Relaxed structures: I4/mcm W5Si3(100) on Fm-3m TiN(100)

2 cells of W5Si3(100) on 10 of TiN(100), with [001] along [01-2]; the film is strained by −1.4% and −3.9% in the plane and +2.1% along its normal. The learned potential PET-MAD placed the film on the substrate, for up to three pairs of terminations. DFT then relaxed up to 6 Å on each side of the interface, with the rest of the substrate held and the rest of the film rigid, and the same atoms of each slab alone.

The interface (60 N, 36 Si, 60 Ti and 60 W atoms), relaxed in r2SCAN+rVV10:
216
Lattice="2.9929 8.9787 0 -8.9787 2.9929 0 0 0 40.96" pbc="T T F"
N -8.977 2.992 6.811
N -5.984 2.992 6.811
N -2.991 2.992 6.811
N 0.001 2.992 6.811
N -5.984 5.985 6.811
N -2.991 5.985 6.811
N 0.001 5.985 6.811
N -5.984 8.978 6.811
N -2.991 8.978 6.811
N 0.001 8.978 6.811
Ti -1.496 1.494 6.994
Ti -7.482 4.487 6.994
Ti -4.489 4.487 6.994
Ti -1.496 4.487 6.994
Ti 1.497 4.487 6.994
Ti -4.489 7.48 6.994
Ti -1.496 7.48 6.994
Ti 1.497 7.48 6.994
Ti -4.489 10.473 6.994
Ti -1.496 10.473 6.994
N -1.497 1.495 8.975
Ti -5.988 2.991 8.995
Ti -2.995 2.991 8.995
Ti -0.002 2.991 8.995
N -7.482 4.488 8.975
N -4.49 4.488 8.975
N -1.497 4.488 8.975
N 1.496 4.488 8.975
Ti -5.988 5.984 8.995
Ti -2.995 5.984 8.995
Ti -0.002 5.984 8.995
N -4.49 7.48 8.975
N -1.497 7.481 8.975
N 1.496 7.481 8.975
Ti -5.988 8.977 8.995
Ti -2.995 8.977 8.995
Ti -0.002 8.977 8.995
Ti 2.991 8.977 8.995
N -4.49 10.473 8.975
N -1.497 10.473 8.975
Ti -1.499 1.496 11.075
N -5.986 2.992 11.104
N -2.993 2.992 11.104
N 0 2.992 11.104
Ti -7.485 4.489 11.075
Ti -4.492 4.489 11.075
Ti -1.499 4.489 11.075
Ti 1.494 4.489 11.075
N -5.986 5.984 11.104
N -2.993 5.984 11.104
N 0 5.984 11.104
Ti -4.492 7.482 11.075
Ti -1.499 7.482 11.075
Ti 1.494 7.482 11.075
N -5.986 8.977 11.104
N -2.993 8.977 11.104
N 0 8.977 11.104
N 2.992 8.977 11.104
Ti -4.492 10.475 11.075
Ti -1.499 10.475 11.075
Ti -0.005 0.019 13.214
N -4.499 1.503 13.174
N -1.506 1.496 13.207
Ti -2.994 2.993 13.249
Ti -0.014 2.976 13.215
N -7.486 4.486 13.203
N -4.494 4.483 13.189
N -1.504 4.493 13.186
Ti -5.983 5.967 13.23
Ti -3.004 5.991 13.238
Ti -0.021 5.994 13.193
N -7.481 7.481 13.15
N -4.495 7.48 13.171
N -1.502 7.491 13.16
N 1.496 7.489 13.191
Ti -5.969 8.986 13.209
Ti -2.996 8.977 13.234
Ti -0.008 8.999 13.22
N -4.495 10.48 13.18
Ti -6 2.991 13.253
Ti 1.494 4.524 15.237
N -0.009 5.996 15.231
Ti -1.503 7.478 15.242
Ti -4.495 1.539 15.28
N -0.018 2.999 15.264
Ti -7.521 4.503 15.343
Ti -4.488 4.478 15.312
Ti -1.513 4.493 15.302
N -5.994 5.975 15.346
Ti -4.51 7.446 15.271
Ti 1.519 7.499 15.335
N -5.974 8.982 15.298
N -3.013 8.986 15.32
N -0.021 8.985 15.314
Ti -4.524 10.506 15.29
N -0.009 0.014 15.363
Ti -1.512 1.466 15.384
N -6.009 3.008 15.37
N -2.997 2.993 15.384
N -3.004 5.984 15.355
Ti 0 6.08 17.241
N -7.446 7.495 17.239
Ti 0.031 3.176 17.255
Ti -5.903 8.877 17.333
Ti -3.029 8.99 17.296
Ti -0.179 8.967 17.344
Ti -5.984 2.982 17.368
Ti -3.066 2.973 17.432
Ti -5.976 5.969 17.38
Ti -3.001 6.016 17.386
N 1.515 7.407 17.41
N -1.545 7.496 17.362
N -4.474 10.466 17.419
N -1.559 10.482 17.421
N -1.587 1.433 17.53
N -4.504 4.484 17.487
N -1.449 4.55 17.525
N -4.477 7.459 17.465
Ti -5.966 11.901 17.509
N -7.566 4.558 17.569
W 0.534 2.137 19.519
W -0.521 4.905 19.545
W 1.571 6.926 19.486
W -1.863 0.67 19.594
Si -7.095 7.3 20.283
Si -0.669 7.61 20.317
Si -5.569 11.647 20.339
Si -2.08 3.07 20.405
W -5.572 9.226 21.289
W -6.981 4.722 21.432
W -2.152 5.611 21.358
W -0.662 10.095 21.378
Si -5.331 2.917 21.801
Si -4.575 5.169 21.79
Si -3.858 7.42 21.765
Si -3.11 9.655 21.779
W -0.806 1.408 22.068
W -0.061 3.656 22.07
W 0.625 5.922 22.067
W 1.367 8.165 22.076
W -2.97 3.384 22.793
W -6.215 6.98 22.773
W -1.475 7.866 22.789
W -4.732 11.425 22.783
Si -7.928 5.035 23.742
Si -1.248 5.279 23.711
Si -6.443 9.524 23.7
Si 0.266 9.804 23.715
W -5.608 4.259 24.172
W -3.569 6.075 24.162
W -4.118 8.748 24.158
W -2.066 10.56 24.162
W -1.177 2.781 24.735
W 0.986 4.563 24.737
W 0.301 7.272 24.734
W 2.476 9.036 24.739
Si -3.46 3.548 25.287
Si -5.715 6.787 25.284
Si -1.976 8.034 25.293
Si -4.216 11.279 25.287
W -7.439 4.873 26.173
W -1.74 5.463 26.17
W -5.943 9.362 26.173
W -0.244 9.953 26.17
Si -0.851 1.425 26.928
W -5.337 2.919 26.93
Si -0.102 3.67 26.929
W -4.592 5.164 26.928
Si 0.646 5.915 26.928
W -3.841 7.408 26.93
Si 1.394 8.159 26.929
W -3.096 9.654 26.928
W -2.488 3.217 27.689
W -6.694 7.117 27.685
W -0.991 7.707 27.689
W -5.197 11.606 27.685
Si -6.482 4.552 28.572
Si -2.699 5.778 28.573
Si -4.986 9.042 28.572
Si -1.203 10.267 28.573
W 0.208 2.322 29.093
W -0.409 5.021 29.096
W 1.704 6.812 29.093
W 1.088 9.511 29.096
W -4.344 3.838 29.7
W -4.837 6.497 29.697
W -2.847 8.327 29.7
W -3.34 10.986 29.697
Si -2.014 3.061 30.116
Si -7.166 7.273 30.113
Si -0.517 7.55 30.116
Si -5.669 11.762 30.113
W -6.937 4.705 31.068
W -2.239 5.63 31.069
W -5.441 9.195 31.068
W -0.742 10.12 31.069
W -0.847 1.427 31.741
W -0.101 3.672 31.74
W 0.65 5.916 31.741
W 1.395 8.161 31.74
Si -5.337 2.92 32.12
Si -4.59 5.167 32.13
Si -3.84 7.409 32.12
Si -3.094 9.656 32.13
W -2.884 3.352 32.471
W -6.292 6.984 32.465
W -1.387 7.842 32.471
W -4.795 11.474 32.465
Si -7.735 4.97 33.506
Si -1.443 5.368 33.516
Si -6.238 9.459 33.506
Si 0.054 9.857 33.516
W -1.067 2.756 34.176
W 0.877 4.602 34.173
W 0.43 7.245 34.176
W 2.374 9.091 34.173

The strained slab of I4/mcm W5Si3(100) alone (36 Si and 60 W atoms), relaxed in r2SCAN+rVV10:
96
Lattice="2.9929 8.9787 0 -8.9787 2.9929 0 0 0 28" pbc="T T F"
W 0.133 2.366 6.752
W -0.427 5.047 6.751
W 1.629 6.856 6.752
W 1.07 9.536 6.751
Si -2.248 3.16 7.282
Si -7.025 7.247 7.282
Si -0.751 7.649 7.282
Si -5.528 11.736 7.282
W -7.063 4.765 8.446
W -2.21 5.642 8.445
W -5.566 9.255 8.446
W -0.713 10.131 8.445
Si -5.385 2.959 8.843
Si -4.636 5.203 8.843
Si -3.888 7.448 8.843
Si -3.14 9.693 8.843
W -0.895 1.462 9.122
W -0.147 3.707 9.122
W 0.601 5.952 9.122
W 1.349 8.196 9.122
W -3.004 3.412 9.838
W -6.269 6.995 9.839
W -1.507 7.901 9.838
W -4.773 11.484 9.839
Si -7.985 5.073 10.782
Si -1.288 5.335 10.781
Si -6.488 9.562 10.782
Si 0.208 9.824 10.781
W -5.658 4.297 11.232
W -3.615 6.11 11.23
W -4.161 8.787 11.231
W -2.119 10.599 11.23
W -1.22 2.818 11.807
W 0.926 4.597 11.808
W 0.276 7.307 11.807
W 2.423 9.086 11.808
Si -3.51 3.58 12.355
Si -5.763 6.828 12.355
Si -2.013 8.07 12.355
Si -4.266 11.317 12.355
W -7.486 4.91 13.244
W -1.787 5.5 13.241
W -5.99 9.399 13.244
W -0.29 9.989 13.241
Si -0.897 1.462 13.999
W -5.384 2.956 14.001
Si -0.149 3.707 14
W -4.639 5.201 13.999
Si 0.599 5.952 13.999
W -3.888 7.445 14.001
Si 1.348 8.196 14
W -3.142 9.691 13.999
W -2.535 3.254 14.759
W -6.741 7.154 14.755
W -1.038 7.744 14.759
W -5.244 11.643 14.755
Si -6.529 4.589 15.643
Si -2.746 5.815 15.644
Si -5.033 9.079 15.643
Si -1.25 10.304 15.644
W 0.161 2.359 16.164
W -0.455 5.058 16.167
W 1.657 6.849 16.164
W 1.041 9.547 16.167
W -4.39 3.874 16.77
W -4.883 6.534 16.768
W -2.894 8.364 16.77
W -3.387 11.023 16.768
Si -2.061 3.097 17.187
Si -7.212 7.31 17.184
Si -0.564 7.587 17.187
Si -5.716 11.799 17.184
W -6.984 4.742 18.138
W -2.285 5.667 18.14
W -5.488 9.232 18.138
W -0.789 10.157 18.14
W -0.893 1.463 18.812
W -0.148 3.708 18.81
W 0.603 5.953 18.812
W 1.348 8.198 18.81
Si -5.383 2.957 19.191
Si -4.637 5.204 19.201
Si -3.887 7.446 19.191
Si -3.14 9.693 19.201
W -2.93 3.389 19.542
W -6.338 7.021 19.536
W -1.434 7.879 19.542
W -4.842 11.511 19.536
Si -7.781 5.007 20.576
Si -1.489 5.405 20.587
Si -6.285 9.496 20.576
Si 0.007 9.894 20.587
W -1.113 2.792 21.247
W 0.83 4.639 21.244
W 0.383 7.282 21.247
W 2.327 9.128 21.244
